Relaxed surfaces of Rh2Te3 (R-3c)

Miller indices refer to the conventional cell with roughly a = 6.7 Å, c = 17.5 Å. A slab's termination, or an adsorbate's site, needn't be the most stable one. Unless it was free, the lattice is the bulk crystal's, which may come from another functional.

A (01-12) slab with H added as an adsorbate (1 H, 8 Rh and 12 Te atoms), relaxed in RPBE with the first 10 atoms held:
21
Lattice="6.8716 0 0 0 7.0926 0 0 0 22.242" pbc="T T F"
Te 2.409 1.319 5.874
Te 1.027 4.865 5.874
Rh 0.168 2.446 6.704
Rh 3.268 5.993 6.704
Te 5.644 0.188 7.227
Te 4.663 3.735 7.227
Rh 3.409 1.597 8.365
Rh 0.027 5.144 8.365
Te 1.175 2.774 9.05
Te 2.261 6.32 9.05
Te 4.533 1.297 10.737
Te 5.679 4.789 10.698
Rh 6.842 2.418 11.381
Rh 3.44 5.925 11.399
Te 1.211 0.259 12.481
Te 2.139 3.829 12.535
Rh 6.649 5.137 13.058
Rh 3.49 1.572 13.271
Te 5.833 2.677 13.875
Te 4.376 6.213 13.911
H 3.127 1.69 14.803

A (01-12) slab with H added as an adsorbate (1 H, 8 Rh and 12 Te atoms), relaxed in RPBE with the first 10 atoms held:
21
Lattice="6.8716 0 0 0 7.0926 0 0 0 22.242" pbc="T T F"
Te 2.409 1.319 5.874
Te 1.027 4.865 5.874
Rh 0.168 2.446 6.704
Rh 3.268 5.993 6.704
Te 5.644 0.188 7.227
Te 4.663 3.735 7.227
Rh 3.409 1.597 8.365
Rh 0.027 5.144 8.365
Te 1.175 2.774 9.05
Te 2.261 6.32 9.05
Te 4.726 1.139 10.583
Te 5.752 4.772 10.701
Rh 6.801 2.432 11.432
Rh 3.498 5.913 11.382
Te 2.315 3.709 12.393
Te 1.327 0.252 12.484
Rh 3.762 1.439 12.949
Rh 0.061 5.044 12.981
Te 4.656 6.206 13.806
Te 5.765 2.796 14.053
H 0.081 1.685 14.581

A (01-12) slab with O2H added as an adsorbate (1 H, 2 O, 8 Rh and 12 Te atoms), relaxed in RPBE with the first 10 atoms held:
23
Lattice="6.8716 0 0 0 7.0926 0 0 0 22.242" pbc="T T F"
Te 2.409 1.319 5.874
Te 1.027 4.865 5.874
Rh 0.168 2.446 6.704
Rh 3.268 5.993 6.704
Te 5.644 0.188 7.227
Te 4.663 3.735 7.227
Rh 3.409 1.597 8.365
Rh 0.027 5.144 8.365
Te 1.175 2.774 9.05
Te 2.261 6.32 9.05
Te 5.683 4.783 10.672
Te 4.465 1.318 10.846
Rh 3.459 5.905 11.345
Rh 6.826 2.435 11.381
Te 1.231 0.262 12.427
Te 2.136 3.868 12.503
Rh 6.65 5.156 13.017
Rh 3.474 1.675 13.337
Te 5.849 2.727 13.868
Te 4.391 6.23 13.861
O 2.893 1.595 15.291
H 2.945 3.36 16.018
O 3.504 2.569 16.167

A (01-12) slab (8 Rh and 12 Te atoms), relaxed in RPBE with the first 10 atoms held:
20
Lattice="6.8716 0 0 0 7.0926 0 0 0 22.242" pbc="T T F"
Te 2.409 1.319 5.874
Te 1.027 4.865 5.874
Rh 0.168 2.446 6.704
Rh 3.268 5.993 6.704
Te 5.644 0.188 7.227
Te 4.663 3.735 7.227
Rh 3.409 1.597 8.365
Rh 0.027 5.144 8.365
Te 1.175 2.774 9.05
Te 2.261 6.32 9.05
Te 4.61 1.201 10.689
Te 5.696 4.746 10.688
Rh 6.842 2.376 11.375
Rh 3.465 5.922 11.375
Te 1.228 0.241 12.509
Te 2.207 3.788 12.511
Rh 3.601 1.531 13.034
Rh 6.704 5.077 13.034
Te 5.839 2.661 13.863
Te 4.465 6.206 13.864
